Relaxed structures from a DFT study of Mo on Al's site in In3AlAs4 (P-43m)

They can include metastable forms and reference structures, such as a clean host or a free molecule. Learned potentials proposed many of the starting structures, and made any amorphous part.

A periodic cell (Al5As24In18Mo, charge +3), relaxed in r2SCAN+rVV10:
48
Lattice="-5.9727 -5.9727 5.9727 -5.9727 5.9727 5.9727 -5.9727 0 -11.9455" pbc="T T T"
In -8.988 0.055 -8.916
As -10.506 -1.447 -7.4
As -7.385 1.429 -7.398
In -8.914 -2.962 -5.995
Al -5.981 -0.008 -5.945
In -8.932 2.959 -5.929
As -10.561 -4.564 -4.576
As -10.52 1.422 -4.554
As -13.308 4.601 -4.594
As -7.396 -1.44 -4.517
As -4.561 1.445 -4.542
In -11.981 -2.944 -2.954
In -8.947 0.008 -2.983
In -3.042 -0.022 -3.015
In -5.997 2.989 -2.996
In -11.876 2.952 -2.943
As -10.485 -1.432 -1.435
As -4.547 -1.412 -1.403
As -13.378 1.42 -1.428
As -7.408 1.44 -1.432
As -10.516 4.573 -1.425
In -8.964 -3.009 0
Al -11.913 0.001 -0.011
Al -6.012 -0.006 0.009
In -8.958 2.981 0
As -13.374 -1.404 1.405
As -7.437 -1.439 1.436
As -10.508 1.436 1.429
As -4.55 1.417 1.422
As -7.408 4.579 1.425
In -6.04 2.959 2.936
In -5.94 -2.949 2.953
In -14.887 -0.021 3.016
In -8.973 0.004 2.984
In -11.925 2.982 2.99
As -10.528 -1.436 4.521
As -13.364 1.447 4.541
As -7.392 1.421 4.544
As -7.363 -4.571 4.581
Al -11.941 -0.003 5.948
In -8.988 2.945 5.922
Mo -5.974 -5.959 5.975
In -9.01 -2.963 5.994
Al -5.966 -0.007 5.965
As -7.404 -1.441 7.385
As -10.531 1.422 7.408
In -8.918 0.045 8.91
As -10.586 -1.365 10.557

A periodic cell (Al5As24In18Mo, charge +1, atomic moments summing to 1.7 μB), relaxed in r2SCAN+rVV10:
48
Lattice="-5.9727 -5.9727 5.9727 -5.9727 5.9727 5.9727 -5.9727 0 -11.9455" pbc="T T T"
In -8.975 0.026 -8.938
As -10.517 -1.427 -7.398
As -7.397 1.437 -7.402
In -8.935 -2.965 -5.994
Al -5.972 0.003 -5.965
In -8.949 2.974 -5.948
As -10.517 -4.536 -4.541
As -7.4 -1.427 -4.538
As -10.511 1.422 -4.54
As -4.543 1.439 -4.543
In -11.963 -2.957 -2.969
In -8.949 0 -2.982
In -3.01 -0.022 -3.005
In -11.908 2.975 -2.969
In -5.976 2.986 -2.987
As -10.505 -1.426 -1.428
As -4.554 -1.426 -1.427
As -13.375 1.432 -1.434
As -7.4 1.434 -1.432
As -10.513 4.553 -1.421
In -8.959 -2.993 -0.004
Al -11.939 0.003 -0.003
Al -5.982 0.004 0.001
Mo -0.007 0.007 0.006
In -8.959 2.979 -0.003
As -13.366 -1.426 1.424
As -7.415 -1.428 1.425
As -10.516 1.433 1.428
As -4.546 1.433 1.432
As -7.408 4.552 1.419
In -5.955 -2.957 2.964
In -14.909 -0.023 3.001
In -8.968 -0.001 2.979
In -11.942 2.985 2.981
In -6.01 2.978 2.967
As -7.401 -4.536 4.538
As -10.52 -1.426 4.535
As -13.375 1.438 4.538
As -7.407 1.423 4.537
As -4.552 4.55 4.546
In -8.974 2.97 5.943
In -8.984 -2.966 5.99
Al -11.949 0.001 5.963
Al -5.974 0.008 5.973
As -7.405 -1.425 7.399
As -10.525 1.434 7.402
As -7.406 4.538 7.406
In -8.946 0.027 8.936

A periodic cell (Al5As24In18Mo, charge -1), relaxed in r2SCAN+rVV10:
48
Lattice="-5.9727 -5.9727 5.9727 -5.9727 5.9727 5.9727 -5.9727 0 -11.9455" pbc="T T T"
As -7.392 1.424 -7.425
In -8.977 -2.992 -5.971
Al -5.974 -0.011 -5.997
In -8.967 2.967 -6.009
As -10.548 -4.581 -4.58
As -7.405 -1.429 -4.558
As -10.523 1.418 -4.552
As -4.548 1.417 -4.56
In -11.927 -2.987 -3.011
In -5.986 -2.991 -2.994
In -8.968 -0.008 -2.998
In -2.991 0.002 -2.991
In -11.968 2.971 -2.995
In -5.974 2.978 -2.998
As -10.526 -1.423 -1.427
As -4.55 -1.448 -1.441
As -13.388 1.419 -1.427
As -7.403 1.417 -1.443
As -10.515 4.529 -1.442
In -8.969 -2.992 -0.012
Al -11.971 -0.012 0.005
Al -5.97 -0.012 -0.018
In -8.969 2.97 -0.012
As -13.387 -1.451 1.429
As -7.412 -1.429 1.409
As -1.44 -1.434 1.419
As -10.533 1.419 1.424
As -4.548 1.418 1.413
As -7.421 4.525 1.422
In -6.006 -2.988 2.991
In -14.942 0.006 2.97
In -8.967 -0.006 2.978
In -2.998 -0.015 2.985
In -5.964 2.974 2.979
As -10.53 -1.426 4.536
As -4.559 -1.429 4.541
As -13.387 1.419 4.539
As -7.415 1.421 4.536
As -4.561 4.548 4.548
As -7.392 -4.579 4.56
In -8.963 -2.994 5.948
Al -11.966 -0.014 5.976
Al -5.987 -0.006 5.967
In -8.974 2.963 5.994
Mo -5.989 5.95 5.967
As -7.411 -1.431 7.391
As -10.548 1.419 7.408
In -8.968 -0.015 8.949

A periodic cell (Al5As24In18Mo, charge -1, atomic moments summing to 1.6 μB), relaxed in r2SCAN+rVV10:
48
Lattice="-5.9727 -5.9727 5.9727 -5.9727 5.9727 5.9727 -5.9727 0 -11.9455" pbc="T T T"
As -10.548 -1.448 -7.364
As -7.385 1.421 -7.436
In -8.952 -2.998 -5.96
Al -5.962 0.016 -5.987
In -8.934 2.981 -6.013
As -10.523 -4.599 -4.592
As -7.402 -1.399 -4.557
As -10.514 1.452 -4.555
As -4.534 1.446 -4.545
In -11.903 -3.007 -3.022
In -5.985 -2.962 -2.994
In -14.865 -0.015 -3.033
In -8.965 0.022 -2.994
In -2.999 0.003 -2.978
In -11.968 3.01 -3.003
As -16.418 -1.386 -1.463
As -10.52 -1.411 -1.434
As -4.559 -1.43 -1.42
As -13.365 1.436 -1.436
As -7.396 1.442 -1.437
As -10.508 4.55 -1.436
In -8.96 -2.957 -0.003
Al -11.946 0.013 -0.001
Al -5.977 0.013 0.003
In -8.96 2.991 -0.003
As -13.362 -1.434 1.419
As -7.4 -1.416 1.434
As -10.521 1.442 1.434
As -4.556 1.439 1.432
As -7.413 4.549 1.435
As -1.515 -1.4 1.473
In -11.931 -2.964 2.99
In -6.007 -3.008 3.017
In -14.92 0 2.974
In -8.954 0.021 2.991
In -3.057 -0.01 3.031
In -5.948 3.015 3.003
As -13.386 1.447 4.539
As -7.389 -4.6 4.587
As -10.519 -1.397 4.554
As -7.405 1.453 4.552
In -8.965 -3 5.949
Al -11.962 0.016 5.985
Al -5.976 0.007 5.973
In -8.99 2.976 6.006
Mo -5.98 5.875 5.98
As -7.373 -1.452 7.363
As -10.534 1.415 7.433

A periodic cell (Al5As24In18Mo, charge -3), relaxed in r2SCAN+rVV10:
48
Lattice="-5.9727 -5.9727 5.9727 -5.9727 5.9727 5.9727 -5.9727 0 -11.9455" pbc="T T T"
As -7.37 1.417 -7.452
As -10.558 -1.459 -7.341
Al -5.951 0.028 -5.988
In -8.915 2.986 -6.041
Mo -11.955 5.721 -5.959
In -9.002 -3.033 -5.889
As -10.604 -4.724 -4.665
As -7.407 -1.371 -4.561
As -10.527 1.484 -4.557
As -4.516 1.461 -4.554
In -11.85 -3.041 -3.068
In -14.846 -0.024 -3.051
In -6.001 -2.928 -2.983
In -8.976 0.05 -3.002
In -11.996 3.019 -2.971
In -2.975 0.05 -2.949
As -16.391 -1.39 -1.487
As -10.536 -1.38 -1.437
As -4.565 -1.415 -1.412
As -13.382 1.442 -1.409
As -7.385 1.452 -1.45
As -10.496 4.553 -1.427
In -8.961 -2.902 -0.005
Al -11.949 0.029 0.006
Al -5.978 0.025 0.004
In -8.959 2.985 -0.001
As -13.354 -1.427 1.418
As -7.392 -1.388 1.444
As -4.542 1.45 1.404
As -7.429 4.554 1.427
As -1.547 -1.413 1.508
As -10.536 1.459 1.451
In -14.944 0.035 2.943
In -11.913 -2.939 2.984
In -8.952 0.049 3.001
In -3.081 -0.011 3.039
In -5.922 3.028 2.979
In -6.048 -3.034 3.059
As -13.409 1.463 4.541
As -7.283 -4.727 4.645
As -10.516 -1.374 4.564
As -7.395 1.479 4.555
In -8.901 -3.042 5.868
Al -11.979 0.029 5.98
Al -5.977 0.003 5.976
In -9.007 2.982 6.028
As -7.357 -1.473 7.34
As -10.551 1.415 7.441

A periodic cell (Al5As24In18Mo, charge -3, atomic moments summing to 1.2 μB), relaxed in r2SCAN+rVV10:
48
Lattice="-5.9727 -5.9727 5.9727 -5.9727 5.9727 5.9727 -5.9727 0 -11.9455" pbc="T T T"
As -7.405 1.411 -7.448
Al -5.978 0.009 -6.022
In -8.939 3.009 -6.041
In -8.989 -3.034 -5.929
As -10.551 -4.66 -4.596
As -13.33 -1.472 -4.576
As -7.409 -1.398 -4.566
As -10.524 1.471 -4.563
As -4.569 1.455 -4.598
In -11.864 -3.031 -3.019
In -5.999 -2.952 -2.975
In -14.881 -0.069 -3.003
In -8.975 0.039 -3.013
In -2.991 0.057 -3.02
In -12 3.002 -2.981
As -16.477 -1.378 -1.428
As -10.527 -1.38 -1.424
As -4.538 -1.415 -1.449
As -13.375 1.406 -1.41
As -7.389 1.441 -1.446
As -10.5 4.541 -1.439
In -8.965 -2.926 0.003
Al -11.964 0.004 0.031
Al -5.96 0.008 -0.023
In -8.966 2.98 -0.004
As -7.396 -1.381 1.428
As -1.452 -1.399 1.442
As -4.539 1.411 1.41
As -7.413 4.529 1.43
As -13.38 -1.427 1.45
As -10.537 1.445 1.452
In -11.92 -2.956 2.983
In -6.035 -3.02 3.009
In -3.032 -0.062 3.002
In -8.945 0.044 3.009
In -14.917 0.068 3.001
In -5.91 3.005 2.988
As -7.378 -4.637 4.567
As -4.584 -1.461 4.577
As -10.519 -1.383 4.563
As -13.358 1.464 4.604
As -7.394 1.47 4.564
In -8.934 -3.021 5.914
Al -11.948 0.018 6.022
Al -5.976 -0.004 5.976
In -8.982 3.007 6.03
Mo -5.992 5.912 5.965
As -10.507 1.413 7.446

A periodic cell (Al5As24In18Mo, charge -2, atomic moments summing to 0.7 μB), relaxed in r2SCAN+rVV10:
48
Lattice="-5.9727 -5.9727 5.9727 -5.9727 5.9727 5.9727 -5.9727 0 -11.9455" pbc="T T T"
As -7.381 1.419 -7.442
Al -5.964 0.006 -5.996
In -8.939 2.977 -6.031
In -8.991 -3.012 -5.94
As -10.577 -4.639 -4.624
As -7.409 -1.403 -4.563
As -4.537 1.438 -4.56
As -10.525 1.455 -4.557
In -11.891 -3.011 -3.04
In -5.996 -2.961 -2.99
In -14.889 -0.029 -3.026
In -8.973 0.022 -3.004
In -2.98 0.038 -2.969
In -11.986 2.997 -2.986
As -16.442 -1.402 -1.457
As -10.53 -1.403 -1.434
As -4.557 -1.429 -1.434
As -13.384 1.427 -1.42
As -7.396 1.436 -1.446
As -10.505 4.544 -1.44
In -8.967 -2.952 -0.01
Al -11.961 0.007 0.006
Al -5.973 0.006 -0.009
In -8.967 2.981 -0.008
As -13.371 -1.44 1.426
As -7.402 -1.41 1.425
As -10.534 1.438 1.437
As -4.55 1.435 1.41
As -7.43 4.54 1.427
As -1.511 -1.428 1.47
In -11.929 -2.968 2.979
In -6.026 -3.011 3.024
In -14.944 0.029 2.952
In -8.957 0.021 2.99
In -3.045 -0.014 3.012
In -5.941 3.007 2.983
As -13.395 1.439 4.542
As -7.407 1.454 4.545
As -7.34 -4.641 4.609
As -10.523 -1.4 4.55
As -4.578 -1.439 4.573
In -8.936 -3.015 5.913
Al -11.973 0.005 5.984
Al -5.982 0.003 5.97
In -9 2.971 6.011
Mo -5.99 5.835 5.982
As -7.38 -1.448 7.361
As -10.55 1.412 7.428

A periodic cell (Al5As24In18Mo, charge -2, atomic moments summing to 2.2 μB), relaxed in r2SCAN+rVV10:
48
Lattice="-5.9727 -5.9727 5.9727 -5.9727 5.9727 5.9727 -5.9727 0 -11.9455" pbc="T T T"
As -7.44 1.407 -7.446
Al -6.004 0.004 -6.028
In -8.974 3.011 -6.036
In -8.98 -3.053 -5.942
As -7.418 -1.418 -4.574
As -10.535 1.449 -4.57
As -4.594 1.454 -4.613
As -10.474 -4.657 -4.514
In -3.053 0.001 -3.074
In -11.89 -3.056 -3.008
In -5.999 -2.97 -2.995
In -14.872 -0.078 -3.031
In -8.982 0.016 -3.021
In -12.004 2.998 -3.005
As -7.406 1.426 -1.455
As -10.535 -1.403 -1.44
As -4.553 -1.433 -1.449
As -13.38 1.4 -1.436
As -10.524 4.524 -1.436
In -8.972 -2.943 -0.008
Al -11.963 -0.001 0.011
Al -5.978 0.001 -0.024
Mo -0.023 0.005 -0.009
In -8.97 2.97 -0.009
As -13.383 -1.44 1.433
As -7.403 -1.406 1.424
As -1.467 -1.374 1.447
As -10.533 1.428 1.44
As -4.557 1.403 1.418
As -7.411 4.521 1.42
In -11.936 -2.971 2.981
In -6.033 -3.049 2.986
In -3.066 -0.074 3.014
In -14.879 0.003 3.049
In -8.955 0.017 3.001
In -5.926 3.002 2.994
As -7.466 -4.643 4.482
As -4.599 -1.499 4.577
As -10.522 -1.41 4.557
As -7.401 1.447 4.553
As -13.348 1.457 4.598
In -8.958 -3.047 5.92
Al -11.937 0.008 6.011
Al -5.985 -0.023 5.968
In -8.965 3.008 6.011
As -7.364 -1.505 7.357
As -10.493 1.407 7.427
As -10.508 -1.357 10.496

A periodic cell (Al5As24In18Mo, atomic moments summing to 0.9 μB), relaxed in r2SCAN+rVV10:
48
Lattice="-5.9727 -5.9727 5.9727 -5.9727 5.9727 5.9727 -5.9727 0 -11.9455" pbc="T T T"
In -8.967 0.013 -8.947
As -7.388 1.436 -7.412
In -8.951 -2.974 -5.976
Al -5.968 0.006 -5.976
In -8.958 2.975 -5.98
As -10.52 -4.553 -4.55
As -7.4 -1.416 -4.547
As -10.511 1.422 -4.542
As -4.54 1.438 -4.544
In -11.934 -2.968 -2.986
In -5.975 -2.978 -2.993
In -8.953 0.004 -2.982
In -2.999 -0.014 -2.998
In -11.94 2.977 -2.985
As -10.512 -1.416 -1.421
As -4.547 -1.434 -1.428
As -13.378 1.431 -1.426
As -7.396 1.436 -1.431
As -10.516 4.545 -1.429
In -8.96 -2.984 -0.004
Al -11.95 0.005 0.005
Al -5.97 0.006 -0.005
Mo -0.008 0.006 0.006
In -8.959 2.986 -0.003
As -13.372 -1.437 1.426
As -7.407 -1.419 1.417
As -1.43 -1.427 1.425
As -10.521 1.437 1.428
As -4.542 1.434 1.426
As -7.403 4.544 1.426
In -11.942 -2.979 2.988
In -5.983 -2.968 2.981
In -14.919 -0.015 2.993
In -8.964 0.003 2.978
In -5.976 2.983 2.985
As -7.4 -4.552 4.547
As -10.52 -1.414 4.542
As -4.545 -1.425 4.545
As -13.379 1.438 4.538
As -7.408 1.423 4.538
In -8.97 -2.975 5.969
Al -11.953 0.005 5.973
Al -5.976 0.005 5.974
In -8.966 2.97 5.973
As -7.405 -1.425 7.401
As -10.533 1.432 7.411
In -8.953 0.013 8.946
As -10.527 -1.415 10.528

A periodic cell (Al5As24In18Mo, atomic moments summing to 2.4 μB), relaxed in r2SCAN+rVV10:
48
Lattice="-5.9727 -5.9727 5.9727 -5.9727 5.9727 5.9727 -5.9727 0 -11.9455" pbc="T T T"
As -10.554 -1.451 -7.359
As -7.391 1.415 -7.425
In -8.933 -2.988 -5.981
Al -5.96 0.008 -5.979
In -8.917 2.98 -5.988
As -10.512 -4.571 -4.586
As -7.399 -1.413 -4.551
As -10.511 1.459 -4.556
As -4.54 1.446 -4.544
In -14.843 0.003 -3.053
In -11.935 -3.008 -3.012
In -5.978 -2.975 -2.993
In -8.964 0.015 -2.998
In -3.01 0.002 -2.981
In -11.941 3.019 -2.998
As -16.378 -1.405 -1.495
As -10.515 -1.428 -1.449
As -4.566 -1.422 -1.421
As -13.354 1.441 -1.448
As -7.405 1.436 -1.434
As -10.501 4.557 -1.435
In -8.961 -2.968 -0.003
Al -11.932 0.009 -0.012
Al -5.99 0.008 0.013
In -8.96 2.988 -0.002
As -13.354 -1.424 1.42
As -7.405 -1.433 1.448
As -10.513 1.436 1.432
As -4.568 1.442 1.444
As -7.42 4.558 1.434
As -1.544 -1.406 1.497
In -11.941 -2.974 2.99
In -5.981 -3.009 3.009
In -14.911 -0.001 2.977
In -8.954 0.014 2.995
In -3.077 0.005 3.05
In -5.978 3.02 2.994
As -10.523 -1.409 4.549
As -13.381 1.447 4.54
As -7.41 -4.569 4.585
As -7.407 1.459 4.553
In -8.989 -2.985 5.975
Al -11.962 0.01 5.978
Al -5.975 0.018 5.973
In -9.001 2.981 5.983
Mo -5.976 5.859 5.972
As -7.367 -1.452 7.358
As -10.526 1.415 7.424

A periodic cell (Al5As24In18Mo, charge +2, atomic moments summing to 0.9 μB), relaxed in r2SCAN+rVV10:
48
Lattice="-5.9727 -5.9727 5.9727 -5.9727 5.9727 5.9727 -5.9727 0 -11.9455" pbc="T T T"
As -10.506 -1.447 -7.404
As -7.388 1.425 -7.414
In -8.911 -2.974 -6.009
Al -5.972 -0.003 -5.964
In -8.93 2.961 -5.945
As -10.547 -4.544 -4.564
As -10.502 1.413 -4.555
As -13.318 4.537 -4.57
As -7.396 -1.436 -4.541
As -4.549 1.444 -4.547
In -11.965 -2.952 -2.963
In -8.935 -0.001 -2.984
In -3.029 -0.034 -3.019
In -11.878 2.956 -2.966
In -5.982 2.989 -2.995
As -10.492 -1.428 -1.437
As -4.553 -1.423 -1.418
As -13.366 1.416 -1.443
As -7.399 1.44 -1.436
As -10.511 4.561 -1.429
In -8.957 -2.999 -0.007
Al -11.919 0 -0.012
Al -5.996 0.001 -0.002
In -8.956 2.983 -0.008
As -13.361 -1.421 1.405
As -7.419 -1.43 1.423
As -10.513 1.439 1.42
As -4.55 1.421 1.426
As -7.406 4.562 1.417
In -5.943 -2.952 2.944
In -6.03 2.964 2.95
In -14.89 -0.034 3.004
In -8.977 -0.002 2.969
In -3.008 0.029 3.003
In -11.933 2.987 2.978
As -7.364 -4.543 4.547
As -10.52 -1.431 4.527
As -13.366 1.443 4.532
As -7.405 1.413 4.534
As -4.602 4.549 4.564
In -8.98 2.955 5.927
Mo -5.977 -5.961 5.971
In -9.001 -2.972 5.991
Al -11.944 -0.002 5.953
Al -5.966 0.001 5.961
As -7.4 -1.442 7.385
As -10.523 1.421 7.403
In -8.927 0.023 8.921

A periodic cell (Al11As48In36Mo, atomic moments summing to 2.4 μB), relaxed in r2SCAN+rVV10:
96
Lattice="5.9727 11.9455 5.9727 5.9727 5.9727 -11.9455 -5.9727 11.9455 -5.9727" pbc="T T T"
In 2.983 11.961 -14.932
In -0.006 14.933 -14.923
As 1.434 16.497 -13.382
As 4.548 25.327 -13.368
In 2.984 14.931 -11.952
In -2.986 14.926 -11.927
Al 0.005 17.912 -11.947
In 2.989 20.911 -11.945
Al 5.976 23.895 -11.94
As 4.542 10.507 -10.523
As 1.425 13.376 -10.524
As -1.429 16.498 -10.512
As 4.535 16.491 -10.518
As 1.423 19.356 -10.526
As 7.369 19.37 -10.546
As 4.534 22.48 -10.514
In 2.979 5.988 -8.964
In 5.979 8.94 -8.974
In 0.003 8.959 -8.952
In 2.99 11.947 -8.966
In 8.959 11.96 -8.957
In 0.008 14.938 -8.961
In 5.963 14.927 -8.962
In 2.987 17.933 -8.964
In 8.9 17.93 -9.002
In 5.965 20.914 -8.96
In 2.982 23.9 -8.95
In -2.983 11.956 -8.948
As 4.552 7.4 -7.402
As 1.434 10.523 -7.406
As 7.401 10.513 -7.415
As -1.412 13.377 -7.394
As 4.549 13.364 -7.399
As 1.436 16.498 -7.406
As 7.392 16.492 -7.411
As 4.548 19.351 -7.399
As 10.423 19.366 -7.449
As 1.423 22.463 -7.402
As 7.374 22.495 -7.41
As 4.537 25.322 -7.385
In -2.936 8.928 -5.965
In 2.986 8.955 -5.976
Al 0.008 11.938 -5.965
Al 5.972 11.93 -5.974
In -2.975 14.925 -5.966
In 2.989 14.927 -5.979
In 8.95 14.937 -5.976
Al 0.006 17.912 -5.967
Al 5.967 17.91 -5.974
In 2.985 20.904 -5.975
In 8.916 20.936 -5.985
Al 5.955 23.894 -5.961
As 7.395 13.373 -4.551
As 7.391 19.352 -4.558
As 1.43 7.394 -4.549
As -1.416 10.517 -4.533
As 4.536 10.517 -4.544
As -4.495 13.322 -4.516
As 1.426 13.384 -4.547
As -1.429 16.496 -4.536
As 4.539 16.488 -4.545
As 10.533 16.497 -4.55
As 1.424 19.356 -4.54
As 4.533 22.46 -4.531
In 2.985 5.974 -2.978
In 0.014 8.954 -2.981
In 5.967 8.955 -2.984
In 2.986 11.957 -2.985
In 0.005 14.937 -2.978
In 5.965 14.925 -2.986
In 2.991 17.926 -2.985
In 0.009 20.921 -2.968
In -2.932 11.951 -2.943
As 1.428 4.532 -1.426
As -1.419 7.402 -1.424
As 4.55 7.397 -1.418
As 1.438 10.52 -1.427
As -1.395 13.388 -1.396
As 4.546 13.373 -1.418
As 1.433 16.505 -1.43
As 7.419 16.473 -1.438
As 4.58 19.319 -1.43
As 1.466 22.447 -1.377
Al 0.002 5.962 0.002
In 2.995 8.96 0.007
Al 0.003 11.934 0.004
Al 5.97 11.937 0.008
In 2.987 14.938 0
Al 5.996 17.894 -0.004
As 1.423 7.406 1.422
As 4.54 10.525 1.445
As 7.386 13.372 1.442
As 4.541 16.502 1.427
As 1.428 19.36 1.425
In 5.954 14.936 2.986
Mo 5.954 11.994 5.936

A periodic cell (Al11As48In36Mo, charge +2, atomic moments summing to 1.1 μB), relaxed in r2SCAN+rVV10:
96
Lattice="5.9727 11.9455 5.9727 5.9727 5.9727 -11.9455 -5.9727 11.9455 -5.9727" pbc="T T T"
As 1.416 19.332 -16.501
In 0.025 14.907 -14.905
In 3.01 17.908 -14.906
As 4.544 13.365 -13.372
As 1.429 16.493 -13.369
In 2.971 8.979 -11.92
Al 0.007 11.946 -11.944
Al 5.973 11.945 -11.943
In 2.996 14.932 -11.944
Al -0.001 17.915 -11.935
Al 5.973 17.915 -11.944
In 2.986 20.905 -11.936
Mo 5.974 29.846 -11.941
As 4.542 10.523 -10.515
As 1.425 13.38 -10.518
As -1.436 16.495 -10.511
As 4.539 16.492 -10.514
As 1.426 19.346 -10.517
As 4.543 22.465 -10.511
In 0.009 8.969 -8.964
In -2.962 11.972 -8.984
In 2.987 11.96 -8.959
In 0.002 14.944 -8.961
In 5.969 14.928 -8.968
In 2.981 17.922 -8.959
In 5.964 20.9 -8.957
In 2.984 23.894 -8.957
In 2.964 5.999 -8.932
In 5.945 8.981 -8.934
As 4.548 7.4 -7.39
As 1.433 10.523 -7.407
As 7.414 10.516 -7.404
As -1.421 13.372 -7.399
As 4.548 13.375 -7.397
As 1.429 16.49 -7.396
As 7.398 16.486 -7.402
As 4.544 19.335 -7.398
As 1.433 22.462 -7.407
As 7.403 22.453 -7.409
As 4.536 25.319 -7.392
In 2.981 2.995 -5.964
Al 0 5.974 -5.966
In -2.964 8.938 -5.953
In 2.984 8.972 -5.968
Al 0.007 11.943 -5.974
Al 5.972 11.941 -5.976
In 2.989 14.932 -5.975
In 8.944 14.911 -5.995
In -2.965 14.952 -5.999
Al -0.007 17.913 -5.973
Al 5.97 17.909 -5.973
In 2.985 20.901 -5.985
As 4.542 22.456 -4.552
As 1.425 7.409 -4.548
As -1.429 10.521 -4.545
As 4.548 10.519 -4.541
As 1.425 13.374 -4.549
As 7.4 13.375 -4.543
As -1.434 16.488 -4.532
As 4.539 16.49 -4.54
As 10.517 16.497 -4.531
As 1.43 19.346 -4.548
As 7.397 19.34 -4.55
In 0.027 3.007 -3.003
In -2.983 5.973 -2.983
In 2.982 5.987 -2.986
In -0.004 8.961 -2.978
In 5.97 8.959 -2.983
In 2.983 11.95 -2.992
In 0.008 14.932 -2.986
In 5.962 14.929 -2.987
In 2.987 17.922 -2.989
In -0.027 20.881 -3.007
As 1.428 4.551 -1.429
As 4.547 7.401 -1.427
As 1.428 10.521 -1.434
As -1.423 13.386 -1.422
As 4.545 13.364 -1.43
As 1.433 16.492 -1.431
As 7.393 16.483 -1.43
As -1.419 19.34 -1.419
As 4.552 19.346 -1.438
As 1.433 22.472 -1.432
In 2.974 8.954 -0.007
Al 5.97 11.935 -0.006
In 2.988 14.928 -0.009
Al 0.005 17.907 0.005
As 1.425 7.399 1.425
As 4.54 10.513 1.421
As 1.424 13.383 1.424
As 7.394 13.366 1.422
As 4.536 16.48 1.431
As 1.429 19.341 1.426
In 2.984 5.982 2.986
In 2.96 11.922 2.96
As 4.558 13.341 4.557

A periodic cell (Al11As48In36Mo, charge +1, atomic moments summing to 1.7 μB), relaxed in r2SCAN+rVV10:
96
Lattice="5.9727 11.9455 5.9727 5.9727 5.9727 -11.9455 -5.9727 11.9455 -5.9727" pbc="T T T"
As 1.426 19.343 -16.49
In 0.02 14.914 -14.912
As 1.427 16.492 -13.367
As 4.549 19.356 -13.368
As 4.544 25.313 -13.372
In 2.969 8.979 -11.922
Al 0.003 11.948 -11.939
In -2.98 14.939 -11.942
In 2.992 14.932 -11.941
Al 0.002 17.919 -11.938
In 2.985 20.902 -11.938
As 4.546 10.525 -10.516
As 1.428 13.378 -10.515
As 7.399 13.378 -10.517
As -1.428 16.494 -10.515
As 4.542 16.494 -10.514
As 1.427 19.348 -10.514
As 7.396 19.354 -10.52
As 4.544 22.462 -10.516
As 7.398 25.311 -10.518
In 0.002 8.966 -8.952
In -2.967 11.969 -8.977
In 2.983 11.954 -8.954
In 0.004 14.941 -8.959
In 5.966 14.93 -8.963
In 2.982 17.919 -8.958
In 5.964 20.902 -8.957
In 2.984 23.884 -8.961
In 2.966 5.996 -8.938
In 5.951 8.978 -8.939
As 4.544 7.401 -7.393
As 1.43 10.52 -7.399
As 7.409 10.518 -7.398
As -1.422 13.374 -7.4
As 4.544 13.377 -7.4
As 1.428 16.493 -7.397
As 7.393 16.491 -7.399
As 4.54 19.345 -7.4
As 10.518 19.343 -7.397
As 1.425 22.462 -7.403
As 7.397 22.464 -7.407
As 4.538 25.313 -7.4
Al 0.004 5.976 -5.967
In -2.968 8.941 -5.95
In 2.985 8.967 -5.967
Al 0.007 11.947 -5.97
Al 5.968 11.944 -5.977
In -2.968 14.95 -5.992
In 2.984 14.932 -5.974
In 8.938 14.913 -5.993
Al -0.005 17.917 -5.976
Al 5.964 17.917 -5.973
In 2.981 20.904 -5.98
As 1.428 7.405 -4.543
As -1.422 10.52 -4.545
As 4.547 10.52 -4.544
As 1.43 13.375 -4.544
As 7.397 13.37 -4.539
As -1.427 16.491 -4.536
As 4.541 16.49 -4.547
As 10.518 16.493 -4.546
As 1.431 19.343 -4.546
As 7.393 19.345 -4.545
As 4.544 22.454 -4.548
In 0.022 3.006 -3.002
In -2.981 5.977 -2.98
In 2.991 5.981 -2.989
In 0.003 8.959 -2.98
In 5.97 8.959 -2.988
In -2.966 11.927 -2.965
In 2.986 11.946 -2.99
In 0.006 14.93 -2.987
In 5.963 14.932 -2.99
In 2.984 17.912 -2.988
In -0.023 20.886 -3.006
As 1.429 4.552 -1.426
As -1.427 7.404 -1.425
As 4.544 7.405 -1.427
As 1.43 10.52 -1.429
As 4.543 13.372 -1.431
As 1.428 16.488 -1.428
As 7.395 16.482 -1.427
As 4.544 19.342 -1.433
As 1.426 22.464 -1.426
Mo 0 0.001 0.001
Al 0.001 5.979 0.002
In 2.981 8.957 -0.005
Al 0 11.937 0.001
Al 5.972 11.944 -0.008
In 2.987 14.928 -0.007
Al -0.001 17.907 0
As 4.544 10.519 1.421
As 7.399 13.373 1.422
As 4.537 16.49 1.426
In 2.98 5.976 2.981
In 2.966 11.924 2.967
